Relaxed point defects in BiTa7O19 (P-6c2)

Each is one defect in a periodic cell, named by the atoms that it adds and removes. Nearby atoms may have rearranged, and its site needn't be the most stable one. Unless it was free, the lattice is the bulk crystal's, which may come from another functional.

One interstitial P atom (Bi6O114PTa42, charge -3), loosely relaxed in r2SCAN:
163
Lattice="9.3392 5.392 0 0 10.784 0 0 0 20.0554" pbc="T T T"
Ta 6.307 3.684 0.029
Bi 3.135 5.389 0.006
Ta 9.302 9.066 0.001
Ta 3.013 8.975 0.065
Bi 5.733 10.979 0.079
P 2.922 11.546 0.546
O 4.713 9.126 1.146
O 1.633 3.866 1.151
O 5.221 4.936 1.156
O 2.6 7.29 1.178
O 8.812 7.513 1.155
O 8.375 10.305 1.152
O 5.689 12.979 1.217
O 7.85 14.618 1.215
O 1.527 9.485 1.354
O 6.198 10.791 2.568
O 3.176 5.355 2.766
O 0.026 10.745 2.828
Ta 2.082 10.682 2.865
O 6.992 5.995 3.048
O 1.516 1.825 3.124
O 3.864 3.023 3.127
Ta 1.987 3.742 3.132
O 0.807 5.727 3.078
Ta 8.539 7.188 3.121
O 7.049 8.645 3.092
Ta 5.068 9.18 3.14
Ta 8.176 10.558 3.098
O 7.684 12.52 3.131
Ta 8.266 14.437 3.141
Ta 5.176 5.325 3.151
Ta 2.225 7.133 3.164
O 4.708 7.233 3.158
O 4.015 11.146 3.24
Ta 5.409 12.616 3.188
O 3.047 8.972 3.319
O 0.007 3.582 3.441
O 6.257 3.652 3.405
O 0.631 8.212 3.353
O 1.821 10.663 4.942
O 2.105 4.046 5.044
O 4.848 5.18 5.047
O 2.554 6.913 5.04
O 8.663 6.977 5.037
O 5.216 9.414 5.04
O 7.914 10.583 5.035
O 8.255 14.879 5.036
O 5.639 12.375 5.075
O 0.009 3.621 6.703
O 6.224 3.595 6.743
O 3.142 8.977 6.692
Ta 1.984 10.62 6.757
Ta 1.999 3.737 6.897
Ta 5.144 5.279 6.917
Ta 2.277 7.192 6.893
Ta 8.503 7.213 6.894
O 0.813 8.567 6.881
Ta 5.128 9.153 6.911
Ta 8.241 10.675 6.886
Ta 5.332 12.583 6.933
Ta 8.218 14.54 6.881
O 1.541 1.803 6.954
O 3.861 3.083 6.992
O 0.796 5.878 6.954
O 7.021 5.865 6.991
O 4.707 7.204 6.99
O 7.01 8.526 6.975
O 3.898 11.22 6.956
O 7.86 12.607 6.976
O 0.016 10.785 7.348
O 3.14 5.387 7.372
O 6.249 10.8 7.38
O 1.629 3.863 8.901
O 5.216 4.887 8.913
O 2.523 7.456 8.894
O 8.762 7.463 8.904
O 4.758 9.238 8.909
O 2.091 10.266 8.889
O 8.324 10.286 8.902
O 5.659 12.851 8.912
O 7.882 14.647 8.905
Ta 0.013 3.606 10.025
Ta 6.253 3.61 10.045
Bi 3.131 5.412 10.043
Ta 3.116 9.013 10.002
Bi 0.052 10.783 9.965
Bi 6.265 10.789 10.043
O 0.616 2.077 11.155
O 4.624 3.852 11.166
O 1.043 4.892 11.158
O 7.27 4.875 11.17
O 3.693 7.462 11.163
O 1.493 9.245 11.159
O 7.731 9.252 11.161
O 4.149 10.272 11.153
O 6.84 12.851 11.165
O 0.012 0.012 12.696
O 3.121 5.399 12.687
O 6.238 10.789 12.678
Ta 0.9 1.804 13.137
O 2.364 3.142 13.097
O 5.463 5.864 13.097
O 1.545 7.191 13.098
O 7.755 7.201 13.095
O 5.45 8.54 13.099
Ta 1.115 9.121 13.142
Ta 4.246 10.636 13.146
O 2.379 11.281 13.074
O 8.578 11.255 13.108
O 4.693 12.59 13.106
O 8.574 13.91 13.1
Ta 4.255 3.752 13.175
Ta 1.125 5.246 13.158
Ta 7.36 5.262 13.164
Ta 3.982 7.199 13.168
Ta 7.355 9.134 13.179
Ta 7.089 12.584 13.179
O 0.014 3.595 13.344
O 6.246 3.608 13.363
O 3.109 8.997 13.362
O 0.656 1.575 15.002
O 4.166 4.049 15.035
O 1.445 5.168 15.019
O 7.673 5.169 15.026
O 3.758 6.937 15.026
O 1.03 9.472 15.006
O 7.279 9.453 15.025
O 4.565 10.552 15.005
O 6.876 12.359 15.042
O 0.001 3.617 16.619
O 3.107 8.957 16.601
O 6.233 3.599 16.655
Ta 0.864 1.826 16.897
O 2.344 3.159 16.943
Ta 1.116 5.238 16.916
Ta 7.382 5.23 16.941
O 1.459 7.171 16.901
Ta 4.032 7.197 16.936
O 7.818 7.181 16.941
O 5.511 8.458 16.896
Ta 1.11 9.082 16.888
Ta 4.201 10.621 16.896
Ta 4.257 3.75 16.953
O 5.475 5.837 16.971
Ta 7.364 9.14 16.96
O 8.54 11.24 16.987
O 2.373 11.296 16.965
O 4.677 12.59 16.984
Ta 7.052 12.577 16.959
O 8.538 13.94 16.962
O 3.11 5.404 17.331
O 6.196 10.777 17.328
O 0.046 10.787 17.352
O 4.196 9.991 18.732
O 0.565 2.187 18.821
O 1.507 9.154 18.83
O 4.643 3.876 18.902
O 1.026 4.918 18.901
O 7.243 4.888 18.882
O 3.652 7.416 18.876
O 7.744 9.219 18.874
O 6.759 12.906 18.911
Bi 0.388 10.943 19.991

One interstitial P atom (Bi6O114PTa42, charge -1), loosely relaxed in r2SCAN:
163
Lattice="9.3392 5.392 0 0 10.784 0 0 0 20.0554" pbc="T T T"
Bi 0.046 0.034 0.013
Bi 6.174 10.766 0.027
P 2.47 2.88 0.651
O 5.31 4.82 1.147
O 8.729 7.415 1.133
O 4.754 9.245 1.147
O 2.099 10.295 1.145
O 7.946 14.603 1.123
O 2.526 7.551 1.161
O 8.186 10.216 1.153
O 5.661 12.86 1.167
O 1.245 3.977 1.296
O 3.117 5.342 2.599
O 0.04 10.78 2.659
O 6.216 10.754 2.759
O 7.885 12.597 3.046
O 7.056 5.75 3.106
O 0.819 5.852 3.115
O 4.628 7.113 3.066
Ta 2.31 7.2 3.092
O 6.947 8.342 3.063
O 0.824 8.538 3.114
Ta 5.166 9.026 3.119
Ta 2.026 10.639 3.131
Ta 8.265 10.703 3.114
O 3.807 11.406 3.064
O 1.481 1.812 3.197
Ta 1.97 3.742 3.164
Ta 5.108 5.142 3.154
Ta 8.511 7.166 3.158
Ta 5.351 12.582 3.163
Ta 8.262 14.558 3.158
O 3.989 3.237 3.311
O 3.173 9.013 3.357
O 9.279 9.001 3.434
O 6.293 14.329 3.367
O 2.106 4.066 5.043
O 4.862 5.204 5.045
O 8.684 6.912 5.042
O 2.511 6.966 5.005
O 5.209 9.41 5.001
O 1.696 10.541 5.024
O 7.899 10.583 5.006
O 5.632 12.329 5.037
O 8.337 14.82 5.04
O 0.016 3.582 6.669
O 3.124 8.979 6.691
O 6.247 14.381 6.699
Ta 2.006 3.739 6.901
Ta 5.146 5.273 6.921
O 0.793 5.831 6.934
Ta 2.266 7.175 6.872
Ta 8.487 7.188 6.91
O 7.016 8.537 6.945
Ta 5.112 9.145 6.88
Ta 2.008 10.638 6.891
Ta 8.231 10.622 6.872
O 3.904 11.228 6.938
Ta 5.366 12.59 6.899
Ta 8.244 14.491 6.918
O 1.58 1.791 6.954
O 3.886 3.099 6.957
O 7.006 5.878 7.001
O 4.701 7.202 6.967
O 0.785 8.492 6.959
O 7.823 12.568 6.968
O 3.138 5.385 7.362
O 0.013 10.768 7.367
O 6.237 10.783 7.367
O 1.631 3.85 8.892
O 5.207 4.874 8.906
O 2.537 7.445 8.884
O 8.767 7.453 8.895
O 4.747 9.239 8.886
O 2.092 10.262 8.891
O 8.323 10.259 8.881
O 5.644 12.843 8.892
O 7.865 14.62 8.9
Ta 0.013 3.603 10.018
Bi 3.11 5.408 10.028
Ta 3.121 8.979 10.017
Bi 0.02 10.777 10.03
Bi 6.227 10.774 9.997
Ta 6.236 14.377 10.028
O 7.714 9.234 11.141
O 4.149 10.258 11.148
O 0.6 2.06 11.153
O 4.609 3.842 11.156
O 1.036 4.869 11.159
O 7.26 4.867 11.156
O 3.7 7.448 11.157
O 1.494 9.232 11.151
O 6.822 12.842 11.154
O 3.113 5.385 12.684
O 0.003 10.777 12.684
O 6.228 10.778 12.676
Ta 0.876 1.793 13.138
O 2.34 3.137 13.108
Ta 4.243 3.726 13.134
O 5.456 5.844 13.098
O 1.551 7.182 13.094
O 7.757 7.176 13.078
O 5.451 8.51 13.087
Ta 7.338 9.1 13.117
Ta 4.237 10.636 13.147
O 2.349 11.251 13.08
O 8.59 11.261 13.083
O 4.644 12.58 13.075
Ta 7.114 12.569 13.132
O 8.57 13.915 13.085
Ta 1.126 5.232 13.17
Ta 7.348 5.228 13.158
Ta 3.977 7.18 13.159
Ta 1.128 9.117 13.152
O 3.119 8.989 13.354
O 9.331 8.979 13.351
O 6.231 14.364 13.359
O 0.637 1.547 15.005
O 4.165 4.057 15.02
O 1.424 5.149 15.039
O 7.653 5.168 15.026
O 3.727 6.967 15.023
O 1.025 9.393 15.027
O 7.235 9.46 14.987
O 4.528 10.594 15.023
O 6.869 12.337 15.011
O 9.313 8.929 16.644
O 3.048 9.033 16.668
O 6.301 14.405 16.668
Ta 0.921 1.776 16.882
Ta 4.301 3.773 16.89
Ta 7.305 5.349 16.909
O 5.385 5.842 16.938
Ta 3.908 7.223 16.927
O 7.597 7.229 16.902
O 5.381 8.602 16.898
Ta 1.053 9.029 16.915
Ta 7.329 9.183 16.862
Ta 4.232 10.623 16.923
O 8.517 11.131 16.936
Ta 7.059 12.556 16.892
O 2.33 3.213 16.976
Ta 1.132 5.147 16.951
O 1.611 7.118 16.968
O 2.44 11.398 17.003
O 4.732 12.62 16.951
O 8.63 13.714 16.983
O 9.337 16.142 17.209
O 6.201 10.795 17.382
O 3.121 5.374 17.454
O 0.308 1.977 18.747
O 4.805 3.884 18.851
O 0.89 4.815 18.895
O 7.343 4.883 18.877
O 3.749 7.603 18.852
O 7.578 9.205 18.906
O 1.485 9.26 18.881
O 4.126 10.33 18.922
O 6.878 12.83 18.915
Bi 3.361 5.173 20.03
Ta 9.201 8.938 19.968
Ta 3.104 8.984 20.042
Ta 6.373 14.334 20.052

One interstitial P atom (Bi6O114PTa42, charge +1), loosely relaxed in r2SCAN:
163
Lattice="9.3392 5.392 0 0 10.784 0 0 0 20.0554" pbc="T T T"
Ta 6.249 3.656 0.002
Bi 3.085 5.24 0.005
Ta 9.27 9.018 0.001
Bi 5.82 10.898 0.102
O 2.337 10.507 1.013
P 3.44 11.809 0.996
O 8.758 7.451 1.126
O 4.734 9.085 1.138
O 1.636 3.868 1.181
O 5.175 4.883 1.175
O 2.474 7.47 1.152
O 8.367 10.248 1.197
O 7.836 14.665 1.158
O 5.723 13.017 1.256
O 0.035 0.025 2.608
O 3.068 5.395 2.733
O 6.213 10.783 2.701
O 3.819 11.455 2.655
O 1.548 1.766 3.137
Ta 2.026 3.67 3.136
O 7.058 5.788 3.092
O 0.715 6.068 3.102
O 4.657 7.144 3.107
Ta 8.533 7.206 3.14
O 6.999 8.403 3.068
O 0.849 8.688 3.074
Ta 5.201 9.023 3.105
Ta 8.285 10.738 3.103
O 7.732 12.661 3.112
Ta 8.19 14.638 3.136
O 3.963 3.189 3.164
Ta 5.072 5.209 3.165
Ta 2.289 7.231 3.161
Ta 1.911 10.556 3.228
Ta 5.503 12.644 3.218
O 0.023 3.641 3.339
O 3.176 9.059 3.304
O 6.253 3.638 3.526
O 2.065 4.074 5.006
O 4.761 5.207 5.042
O 2.479 7.033 5.025
O 8.728 6.959 5.012
O 5.167 9.428 4.975
O 1.766 10.609 5.045
O 7.917 10.555 4.983
O 5.488 12.263 5.041
O 8.39 14.864 5.021
O 6.226 3.597 6.618
O 0.001 3.599 6.678
O 3.105 9.009 6.697
Ta 1.988 3.77 6.888
Ta 5.118 5.269 6.914
O 7.01 5.85 6.946
O 0.771 5.857 6.928
Ta 2.227 7.211 6.928
Ta 8.478 7.2 6.903
O 6.993 8.515 6.921
Ta 5.104 9.138 6.879
Ta 8.213 10.645 6.865
O 7.781 12.587 6.926
Ta 8.215 14.535 6.902
O 1.577 1.816 6.962
O 3.878 3.137 6.961
O 4.696 7.204 6.962
O 0.754 8.51 6.991
Ta 2.024 10.678 6.998
O 3.887 11.271 7.003
Ta 5.357 12.611 6.952
O 6.226 10.781 7.334
O 0.011 0.007 7.356
O 3.11 5.408 7.361
O 1.622 3.858 8.884
O 5.197 4.849 8.885
O 2.521 7.466 8.893
O 8.748 7.456 8.885
O 4.738 9.239 8.877
O 2.102 10.296 8.926
O 8.309 10.257 8.871
O 5.644 12.845 8.897
O 7.826 14.631 8.877
Bi 3.114 5.348 10.033
Ta 3.138 8.971 10.036
Ta 9.336 8.99 10.02
Ta 6.241 14.372 10.045
Bi 9.338 5.408 10.076
Bi 6.262 10.758 10.05
O 0.581 2.05 11.155
O 4.599 3.841 11.158
O 1.039 4.853 11.163
O 7.264 4.879 11.158
O 3.723 7.444 11.153
O 1.509 9.233 11.162
O 7.723 9.245 11.16
O 4.168 10.243 11.161
O 6.82 12.842 11.168
O 3.121 5.382 12.686
O 0.008 10.77 12.672
O 6.234 10.779 12.694
O 2.346 3.115 13.104
O 5.478 5.863 13.098
O 1.532 7.177 13.08
Ta 4.008 7.184 13.127
O 7.784 7.179 13.115
O 5.468 8.514 13.096
Ta 4.23 10.626 13.141
O 2.354 11.244 13.093
O 8.573 11.24 13.114
O 4.663 12.57 13.106
O 8.567 13.907 13.099
Ta 0.871 1.786 13.159
Ta 4.231 3.714 13.158
Ta 1.123 5.237 13.157
Ta 7.353 5.239 13.153
Ta 1.123 9.099 13.15
Ta 7.36 9.126 13.181
Ta 7.095 12.573 13.18
O 0.013 3.585 13.363
O 3.119 8.97 13.372
O 6.227 14.378 13.358
O 0.645 1.528 15.03
O 4.154 4.02 15.04
O 7.693 5.128 15.028
O 1.435 5.158 15.036
O 3.742 6.911 15.002
O 1.028 9.405 15.042
O 7.283 9.437 15.041
O 4.57 10.522 15.011
O 6.874 12.37 15.061
O 0.004 3.583 16.674
O 3.122 8.929 16.671
O 6.215 14.361 16.73
Ta 0.86 1.786 16.915
Ta 4.224 3.694 16.916
Ta 1.109 5.231 16.914
Ta 7.367 5.203 16.891
O 5.485 5.835 16.931
Ta 4.016 7.134 16.852
O 7.81 7.149 16.944
O 5.477 8.467 16.923
Ta 1.138 9.101 16.914
Ta 7.347 9.099 16.943
Ta 4.229 10.596 16.873
O 2.34 3.086 16.97
O 1.514 7.17 16.979
O 2.33 11.189 16.958
O 8.57 11.246 17.013
O 4.63 12.547 16.984
Ta 7.085 12.556 16.96
O 8.551 13.93 17.002
O 3.11 5.364 17.342
O 0.015 10.755 17.433
O 6.213 10.758 17.354
O 4.139 10.091 18.813
O 0.603 2.036 18.913
O 4.566 3.859 18.938
O 1.055 4.817 18.912
O 7.258 4.962 18.939
O 3.762 7.35 18.884
O 7.773 9.159 18.878
O 6.716 12.913 18.915
O 1.508 9.163 18.957
Bi 9.285 5.485 19.926
Ta 3.142 8.778 19.953

One interstitial P atom (Bi6O114PTa42, charge +3), loosely relaxed in r2SCAN:
163
Lattice="9.3392 5.392 0 0 10.784 0 0 0 20.0554" pbc="T T T"
Ta 0.034 3.589 0.008
Ta 6.239 3.606 0.025
O 1.674 3.781 1.141
O 8.709 7.462 1.112
O 8.33 10.326 1.11
O 2.26 10.464 1.091
O 5.178 4.848 1.167
O 2.54 7.512 1.158
O 4.498 9.578 1.21
P 3.731 11.104 1.156
O 5.794 12.929 1.204
O 7.827 14.701 1.157
O 9.33 5.438 2.634
O 3.061 5.401 2.724
O 6.233 10.799 2.761
O 3.816 11.339 2.782
O 4.681 7.221 3.008
O 1.535 1.753 3.148
O 3.936 3.112 3.085
Ta 5.077 5.294 3.142
O 7.032 5.835 3.089
O 0.685 6.106 3.056
Ta 2.257 7.237 3.149
Ta 8.506 7.246 3.15
O 6.978 8.465 3.07
O 0.813 8.699 3.098
Ta 8.273 10.74 3.124
O 7.711 12.685 3.131
Ta 2.068 3.637 3.154
Ta 5.173 9.114 3.221
Ta 5.529 12.662 3.194
Ta 8.163 14.659 3.164
O 0.03 3.67 3.252
Ta 1.837 10.534 3.309
O 3.135 9.049 3.393
O 6.218 3.674 3.483
O 2.053 4.049 4.993
O 4.755 5.236 5.005
O 2.472 7.01 5.012
O 8.707 7.005 5.008
O 5.184 9.457 5.027
O 7.948 10.566 4.985
O 5.481 12.291 5.022
O 8.363 14.896 5.027
O 1.681 10.61 5.108
O 6.233 3.602 6.605
O 3.107 9.026 6.694
O 9.331 8.99 6.689
O 3.899 3.181 6.941
Ta 1.981 3.776 6.899
Ta 5.099 5.241 6.896
O 6.998 5.847 6.941
O 0.774 5.855 6.936
Ta 2.23 7.222 6.914
Ta 8.457 7.196 6.916
Ta 8.222 10.655 6.89
Ta 5.374 12.612 6.94
O 7.771 12.592 6.93
Ta 8.222 14.543 6.918
O 1.596 1.832 6.987
O 4.678 7.194 6.96
O 0.743 8.5 6.994
O 6.978 8.502 6.95
Ta 5.1 9.113 6.964
Ta 2.04 10.706 7.045
O 3.89 11.3 7.028
O 6.228 10.782 7.338
O 0.011 0.019 7.379
O 3.102 5.414 7.357
O 1.62 3.862 8.885
O 5.19 4.863 8.878
O 2.53 7.474 8.886
O 8.736 7.461 8.893
O 4.743 9.231 8.9
O 2.104 10.302 8.949
O 8.31 10.271 8.881
O 5.638 12.862 8.89
O 7.817 14.646 8.875
Ta 0 3.609 10.02
Ta 6.219 3.604 10.029
Bi 3.112 5.36 10.026
Bi 9.306 5.427 10.069
Ta 3.119 8.965 10.058
Bi 6.251 10.779 10.066
O 0.571 2.06 11.159
O 4.596 3.845 11.159
O 1.036 4.852 11.168
O 7.255 4.884 11.153
O 3.721 7.435 11.154
O 1.492 9.213 11.154
O 7.717 9.251 11.16
O 4.158 10.236 11.173
O 6.819 12.844 11.156
O 3.122 5.376 12.695
O 0.003 10.768 12.663
O 6.227 10.778 12.683
Ta 0.872 1.783 13.146
O 2.34 3.113 13.099
Ta 7.348 5.239 13.142
O 5.482 5.868 13.099
O 1.526 7.171 13.08
Ta 4.013 7.18 13.117
O 7.783 7.182 13.107
O 5.469 8.517 13.106
Ta 1.125 9.092 13.118
O 2.348 11.236 13.09
O 8.569 11.236 13.107
O 4.648 12.563 13.097
Ta 7.104 12.575 13.132
O 8.569 13.904 13.095
Ta 4.228 3.703 13.152
Ta 1.127 5.23 13.158
Ta 7.362 9.122 13.151
Ta 4.228 10.622 13.155
O 0.008 3.583 13.381
O 3.116 8.963 13.364
O 6.228 14.373 13.354
O 0.642 1.526 15.033
O 4.162 3.993 15.047
O 1.449 5.147 15.04
O 7.686 5.137 15.025
O 3.731 6.914 14.998
O 1.04 9.424 15.02
O 7.269 9.461 15.036
O 4.54 10.513 15.045
O 6.838 12.347 15.026
O 0.026 3.591 16.69
O 3.117 8.904 16.738
O 6.201 3.583 16.771
Ta 4.036 7.109 16.825
Ta 0.854 1.768 16.896
Ta 4.196 3.636 16.905
Ta 7.368 5.197 16.878
Ta 1.107 5.274 16.901
O 5.528 5.891 16.908
O 5.462 8.52 16.927
Ta 1.131 9.134 16.86
Ta 7.37 9.088 16.882
Ta 4.241 10.557 16.913
Ta 7.093 12.578 16.871
O 8.539 13.95 16.921
O 2.361 3.009 16.985
O 1.501 7.183 16.962
O 7.82 7.169 16.955
O 2.316 11.135 16.976
O 8.568 11.262 16.971
O 4.665 12.509 16.99
O 3.125 5.341 17.329
O 0.004 10.758 17.436
O 6.245 10.762 17.428
O 0.552 2.069 18.908
O 4.579 3.82 18.937
O 1.074 4.824 18.902
O 7.249 4.943 18.939
O 3.785 7.3 18.886
O 7.766 9.263 18.898
O 4.124 10.101 18.89
O 6.881 12.858 18.921
O 1.419 9.105 18.963
Ta 3.038 8.741 19.822
Bi 6.449 10.86 19.858
Bi 3.134 5.221 20.032
Bi 9.185 5.476 19.968

One interstitial P atom (Bi6O114PTa42, charge +5), loosely relaxed in r2SCAN:
163
Lattice="9.3392 5.392 0 0 10.784 0 0 0 20.0554" pbc="T T T"
Bi 3.154 5.232 0.053
P 3.883 10.952 1.018
O 4.784 12.209 0.963
O 5.174 4.725 1.14
O 8.753 7.477 1.118
O 2.486 7.58 1.1
O 8.449 10.302 1.098
O 2.325 10.687 1.085
O 7.699 14.586 1.093
O 1.721 3.724 1.151
O 4.548 9.47 1.177
O 9.316 16.155 2.556
O 3.085 5.367 2.689
O 6.249 10.734 2.675
O 3.869 11.092 2.812
O 4.77 7.207 2.921
O 0.782 8.653 3.045
O 7.624 12.604 2.984
O 3.857 2.908 3.096
Ta 5.122 5.313 3.113
O 7.05 5.784 3.064
O 0.639 6.067 3.078
Ta 2.195 7.167 3.118
O 7.034 8.501 3.1
Ta 8.241 10.628 3.147
Ta 8.124 14.584 3.107
O 1.478 1.691 3.167
Ta 2.092 3.562 3.158
Ta 8.536 7.21 3.154
Ta 5.141 9.101 3.219
Ta 5.464 12.532 3.218
O 0.061 3.627 3.289
O 6.145 3.58 3.301
Ta 1.851 10.47 3.268
O 3.106 8.937 3.366
O 2.086 4.047 4.985
O 4.796 5.203 4.956
O 8.694 6.943 5.008
O 2.45 6.98 4.983
O 5.164 9.427 5.032
O 7.906 10.576 4.994
O 5.452 12.235 4.996
O 8.295 14.796 4.964
O 1.701 10.567 5.08
O 6.225 14.354 6.568
O 3.099 9.015 6.711
O 9.311 8.974 6.654
O 3.91 3.2 6.932
Ta 1.959 3.788 6.875
Ta 5.083 5.198 6.874
O 0.771 5.816 6.93
O 6.999 5.799 6.934
Ta 2.219 7.215 6.881
O 4.673 7.159 6.929
Ta 8.451 7.169 6.91
O 0.702 8.434 6.943
Ta 8.214 10.642 6.902
O 7.733 12.571 6.948
Ta 8.213 14.527 6.894
O 1.58 1.839 6.968
O 6.969 8.462 6.962
Ta 5.101 9.062 6.961
Ta 2.055 10.728 7.008
O 3.876 11.332 7.021
Ta 5.379 12.605 6.973
O 3.093 5.412 7.342
O 6.21 10.755 7.344
O 0.016 10.773 7.355
O 1.622 3.874 8.885
O 5.183 4.847 8.862
O 2.517 7.465 8.883
O 8.764 7.453 8.884
O 4.742 9.216 8.906
O 2.086 10.291 8.925
O 8.303 10.253 8.879
O 5.615 12.857 8.896
O 7.809 14.628 8.86
Ta 0.018 3.608 10.02
Ta 6.219 3.617 10.023
Bi 3.101 5.367 9.998
Bi 9.337 5.424 10.013
Ta 3.105 8.949 10.038
Bi 6.258 10.766 10.031
O 7.242 4.919 11.134
O 0.582 2.062 11.153
O 4.599 3.869 11.176
O 1.057 4.854 11.182
O 3.717 7.464 11.181
O 1.496 9.227 11.163
O 7.731 9.277 11.167
O 4.148 10.275 11.159
O 6.824 12.865 11.16
O 9.33 5.394 12.687
O 6.234 10.82 12.699
O 3.139 5.398 12.777
Ta 0.882 1.8 13.122
O 2.348 3.132 13.113
Ta 7.309 5.313 13.079
O 5.482 5.963 13.142
O 1.569 7.195 13.086
O 7.776 7.23 13.095
O 5.442 8.602 13.125
Ta 1.12 9.126 13.12
Ta 7.368 9.167 13.142
Ta 4.237 10.621 13.093
O 8.57 11.248 13.114
O 2.354 11.261 13.069
O 4.657 12.569 13.148
Ta 7.12 12.615 13.118
O 8.607 13.883 13.106
Ta 4.232 3.7 13.152
Ta 1.133 5.251 13.168
Ta 3.968 7.221 13.152
O 6.241 3.63 13.322
O 3.108 9.011 13.337
O 0.017 3.6 13.408
O 0.662 1.511 15.017
O 7.698 5.134 14.981
O 7.276 9.534 15.042
O 4.234 4.021 15.058
O 1.443 5.215 15.062
O 3.726 7.161 15.093
O 1.156 9.37 15.077
O 4.434 10.503 15.103
O 6.864 12.445 15.066
O 0.103 3.643 16.692
Ta 7.439 5.243 16.795
Ta 0.839 1.786 16.858
Ta 4.145 3.638 16.897
Ta 1.114 5.384 16.915
O 5.648 6.057 16.852
Ta 4.155 7.153 16.9
O 7.912 7.237 16.888
Ta 1.146 9.194 16.921
Ta 7.456 9.191 16.871
Ta 4.283 10.579 16.904
O 2.324 11.099 16.95
Ta 7.035 12.641 16.896
O 2.415 2.927 16.964
O 6.191 3.684 16.957
O 1.438 7.262 17.01
O 5.465 8.686 16.966
O 8.515 11.258 17.015
O 4.776 12.526 16.984
O 8.508 14.035 16.961
O 3.154 5.396 17.254
O 0.011 0.015 17.446
O 3.16 8.944 17.403
O 6.255 10.807 17.527
O 0.652 2.027 18.925
O 4.509 3.874 18.914
O 1.136 4.826 18.883
O 7.847 9.224 18.891
O 7.232 5.195 18.952
O 3.94 7.234 18.998
O 1.292 9.114 19.084
O 6.874 12.909 19.063
O 3.908 10.572 19.379
Ta 3.014 8.72 19.727
Ta 6.309 3.84 19.836
Bi 6.659 10.815 19.892
Bi 9.298 5.55 20.027
Ta 0.131 3.565 20.053
